Relaxed surfaces of Na2Mg3F8 (C2/m)

Miller indices refer to the conventional cell with roughly a = 11.2 Å, b = 6.2 Å, c = 5.2 Å, beta = 110.1°. A slab's termination, or an adsorbate's site, needn't be the most stable one. Unless it was free, the lattice is the bulk crystal's, which may come from another functional.

A (100) slab (16 F, 6 Mg and 4 Na atoms), relaxed in r2SCAN:
26
Lattice="5.1432 0 0 0 6.0898 0 0 0 24.5335" pbc="T T F"
Na 3.226 0 7.761
F 0.075 0 8.517
F 2.356 1.686 8.658
F 4.971 3.045 8.7
F 2.356 4.404 8.658
Mg 0.702 1.48 9.667
Mg 3.266 3.045 9.72
Mg 0.702 4.61 9.667
F 1.395 0 10.745
F 1.523 3.045 10.721
F 4.221 1.674 10.777
F 4.221 4.416 10.777
Na 3.277 0 11.983
Na 5.128 3.045 12.55
F 1.739 0 13.813
F 4.184 1.371 13.756
F 1.867 3.045 13.789
F 4.184 4.719 13.756
Mg 5.139 0 14.813
Mg 2.56 1.565 14.867
Mg 2.56 4.525 14.867
F 3.434 0 15.834
F 0.906 1.359 15.876
F 0.906 4.731 15.876
F 3.187 3.045 16.017
Na 0.036 3.045 16.772

A (31-1) slab (32 F, 12 Mg and 8 Na atoms), relaxed in r2SCAN:
52
Lattice="6.8122 0 0 0.2593 7.9669 0 0 0 25.9763" pbc="T T F"
F 2.094 0.224 7.422
F 4.946 0.879 7.51
Mg 3.276 1.671 7.881
F 1.777 3.004 7.861
F 4.248 3.385 8.186
Na 6.427 2.336 8.399
Mg 2.746 4.472 8.638
Na 5.705 7.041 8.613
F 1.124 5.689 8.832
F 3.668 6.143 9.002
Mg 2.168 7.454 9.172
F 0.224 0.427 9.586
F 3.06 0.979 9.707
F 6.453 3.53 10.361
F 2.471 4.154 10.518
Mg 0.74 5.08 10.773
F 6.073 6.378 10.871
F 1.842 6.776 11.115
Mg 0.008 0.008 11.494
Na 3.984 5.729 11.488
Na 3.071 2.224 11.553
F 5.216 1.17 11.851
F 0.967 1.619 12.106
Mg 6.277 2.893 12.199
F 4.573 3.819 12.567
F 0.571 4.446 12.61
F 4.038 6.922 13.366
F 6.848 7.548 13.409
Mg 4.885 0.508 13.777
F 3.382 1.781 13.87
F 5.946 2.23 14.126
Na 1.278 1.177 14.423
Mg 4.341 3.392 14.482
Na 0.625 5.638 14.488
F 2.767 4.591 14.861
F 5.348 4.989 15.105
Mg 3.869 6.288 15.203
F 2.138 7.213 15.459
F 4.968 7.838 15.615
F 1.289 2.422 16.269
F 4.126 2.973 16.39
Mg 2.441 3.913 16.805
F 0.941 5.224 16.975
F 3.485 5.678 17.145
Mg 1.863 6.895 17.338
Na 5.716 4.326 17.363
Na 4.735 1.064 17.577
F 0.101 0.016 17.79
F 2.573 0.397 18.115
Mg 1.074 1.73 18.095
F 6.216 2.522 18.466
F 2.256 3.177 18.554
